Relaxed structures: Cs2GeAs2

One point defect at a time was put into Cs2GeAs2: Ge vacancy; Ge-on-As antisite; Cs vacancy. The perfect cell has 30 atoms. Its lattice was held, and the atoms relaxed.

Cs2GeAs2 (Ibam), relaxed in r2SCAN:
{"group": "Ibam", "cell": {"a": 7.678, "b": 14.683, "c": 6.643}, "sites": [["As", "8j", 0.1583, 0.4069, 0], ["Cs", "8j", 0.1682, 0.1447, 0], ["Ge", "4b", 0, 0.5, 0.25]]}

Cs2GeAs2 (Ibam), relaxed in PBEsol:
{"group": "Ibam", "cell": {"a": 7.545, "b": 14.461, "c": 6.587}, "sites": [["As", "8j", 0.1612, 0.4047, 0], ["Cs", "8j", 0.1701, 0.1437, 0], ["Ge", "4b", 0, 0.5, 0.25]]}

A neutral Ge vacancy in Cs2GeAs2 (Ibam), 30-atom cell, spin-polarized, relaxed in r2SCAN:
{"group": "C2", "cell": {"a": 10.153, "b": 14.683, "c": 15.346, "beta": 100.84}, "sites": [["As", "4c", 0.0193, 0.6575, 0.1412], ["As", "4c", 0.0233, 0.3412, 0.636], ["As", "4c", 0.1411, 0.1589, 0.1959], ["As", "4c", 0.1431, 0.8413, 0.695], ["As", "4c", 0.1885, 0.1557, 0.4692], ["As", "4c", 0.1961, 0.846, 0.9653], ["Cs", "4c", 0.0217, 0.3968, 0.1415], ["Cs", "4c", 0.0331, 0.6022, 0.6369], ["Cs", "4c", 0.1305, 0.8949, 0.1858], ["Cs", "4c", 0.1415, 0.1043, 0.6955], ["Cs", "4c", 0.1945, 0.8931, 0.4702], ["Cs", "4c", 0.2046, 0.1087, 0.9737], ["Ge", "2b", 0, 0.2483, 0.5], ["Ge", "4c", 0.1662, 0.2493, 0.3332], ["Ge", "4c", 0.1669, 0.751, 0.8339]]}

A neutral Ge vacancy in Cs2GeAs2 (Ibam), 30-atom cell, spin-polarized, relaxed in PBEsol:
{"group": "C2", "cell": {"a": 10.016, "b": 14.461, "c": 15.181, "beta": 101.32}, "sites": [["As", "4c", 0.0239, 0.344, 0.6372], ["As", "4c", 0.025, 0.6573, 0.1355], ["As", "4c", 0.14, 0.844, 0.6966], ["As", "4c", 0.1413, 0.1573, 0.1934], ["As", "4c", 0.1889, 0.8434, 0.9718], ["As", "4c", 0.1905, 0.1541, 0.4692], ["Cs", "4c", 0.0265, 0.396, 0.1403], ["Cs", "4c", 0.0333, 0.6039, 0.6398], ["Cs", "4c", 0.1314, 0.8946, 0.1885], ["Cs", "4c", 0.1399, 0.1069, 0.6958], ["Cs", "4c", 0.1962, 0.8928, 0.4722], ["Cs", "4c", 0.203, 0.1058, 0.975], ["Ge", "2b", 0, 0.2488, 0.5], ["Ge", "4c", 0.1638, 0.7506, 0.8366], ["Ge", "4c", 0.1675, 0.2499, 0.3319]]}

A neutral Ge-on-As antisite in Cs2GeAs2 (Ibam), 30-atom cell, spin-polarized, relaxed in r2SCAN:
30
Lattice="-3.839 7.3415 -3.3217 -3.839 -7.3415 -3.3217 -7.6781 0 13.2866" pbc="T T T"
Ge -7.654 0 -4.975
Cs -5.151 -2.183 -3.317
Ge -6.382 1.384 -3.311
Ge -7.661 -0.028 -1.666
Cs -6.43 -5.272 0.019
Cs -2.533 -2.071 0.007
As -6.472 -1.405 0.017
As -8.908 1.329 0
As -1.219 1.371 0.009
As -5.071 5.96 -0.009
Cs -5.136 2.119 0.05
Ge -7.685 -0.025 1.665
Cs -8.978 -5.216 3.325
Cs -5.14 -2.154 3.33
As -8.911 -1.37 3.333
As -6.46 1.344 3.322
Cs -10.215 2.128 3.308
Cs -6.383 5.203 3.312
Ge -7.685 -0.005 4.985
As -10.296 -5.965 6.632
Cs -10.239 -2.104 6.645
As -14.128 -1.344 6.62
As -8.894 1.379 6.633
Cs -12.794 2.155 6.591
Cs -8.975 5.232 6.631
As -6.474 -1.366 6.651
Ge -7.689 0.014 8.301
As -8.923 -1.328 9.963
Cs -10.176 2.197 9.959
Ge -7.68 0.021 11.619

A neutral Ge-on-As antisite in Cs2GeAs2 (Ibam), 30-atom cell, spin-polarized, relaxed in PBEsol:
30
Lattice="-3.7727 7.2306 -3.2934 -3.7727 -7.2306 -3.2934 -7.5455 0 13.1736" pbc="T T T"
Ge -7.519 0.001 -4.924
Cs -5.077 -2.142 -3.284
Ge -6.251 1.4 -3.283
Ge -7.526 -0.024 -1.659
Cs -6.308 -5.204 0.018
Cs -2.475 -2.029 0.009
As -6.339 -1.413 0.015
As -8.776 1.34 -0.002
As -1.219 1.377 0.01
Cs -5.062 2.075 0.042
As -5.011 5.839 -0.009
Ge -7.552 -0.024 1.649
Cs -8.835 -5.151 3.297
Cs -5.062 -2.108 3.299
As -8.78 -1.38 3.304
As -6.327 1.357 3.291
Cs -10.025 2.084 3.282
Cs -6.254 5.136 3.28
Ge -7.551 -0.004 4.942
Cs -12.591 2.109 6.542
As -10.095 -5.843 6.577
Cs -10.052 -2.058 6.59
As -13.863 -1.357 6.565
As -6.34 -1.378 6.594
As -8.761 1.39 6.577
Cs -8.832 5.166 6.574
Ge -7.555 0.014 8.231
As -8.79 -1.341 9.878
Cs -9.989 2.147 9.873
Ge -7.547 0.019 11.521

A neutral Cs vacancy in Cs2GeAs2 (Ibam), 30-atom cell, spin-polarized, relaxed in r2SCAN:
29
Lattice="-3.839 7.3415 -3.3217 -3.839 -7.3415 -3.3217 -7.6781 0 13.2866" pbc="T T T"
Ge -7.702 -0.133 -4.984
As -6.475 1.258 -3.344
Cs -4.929 -2.143 -3.039
Ge -7.739 -0.036 -1.672
Cs -5.165 2.105 -0.085
Cs -6.344 -5.205 -0.041
As -6.576 -1.379 0.013
As -1.273 1.229 0.017
As -8.96 1.365 -0.021
As -5.062 5.896 0.013
Ge -7.737 0.022 1.655
Cs -4.954 -2.08 3.061
Cs -8.953 -5.158 3.304
As -8.922 -1.327 3.343
As -6.463 1.371 3.289
Cs -10.242 2.179 3.336
Cs -6.452 5.2 3.309
Ge -7.663 0.028 4.974
As -14.059 -1.36 6.64
As -6.426 -1.307 6.63
As -8.877 1.4 6.647
Cs -8.956 5.23 6.638
As -10.298 -5.967 6.694
Cs -10.226 -2.09 6.656
Cs -12.887 2.206 6.745
Ge -7.652 0.041 8.307
As -8.872 -1.344 9.929
Cs -10.256 2.168 9.995
Ge -7.689 -0.058 11.643

A neutral Cs vacancy in Cs2GeAs2 (Ibam), 30-atom cell, spin-polarized, relaxed in PBEsol:
29
Lattice="-3.7727 7.2306 -3.2934 -3.7727 -7.2306 -3.2934 -7.5455 0 13.1736" pbc="T T T"
Ge -7.576 -0.133 -4.943
As -6.338 1.268 -3.319
Cs -4.874 -2.096 -3.025
Ge -7.602 -0.03 -1.656
Cs -5.082 2.06 -0.089
Cs -6.213 -5.139 -0.043
As -6.435 -1.384 0.016
As -1.271 1.255 0.018
As -8.822 1.383 -0.018
As -5.001 5.781 0.024
Ge -7.599 0.027 1.641
Cs -4.884 -2.036 3.037
Cs -8.808 -5.095 3.279
As -8.787 -1.335 3.314
As -6.32 1.381 3.264
Cs -10.05 2.131 3.31
Cs -6.322 5.138 3.279
Ge -7.525 0.026 4.932
As -10.096 -5.853 6.637
Cs -10.036 -2.05 6.6
As -13.796 -1.371 6.579
As -6.291 -1.322 6.576
As -8.745 1.408 6.587
Cs -8.82 5.163 6.585
Cs -12.686 2.152 6.688
Ge -7.519 0.04 8.236
As -8.749 -1.351 9.836
Cs -10.062 2.12 9.909
Ge -7.566 -0.058 11.546
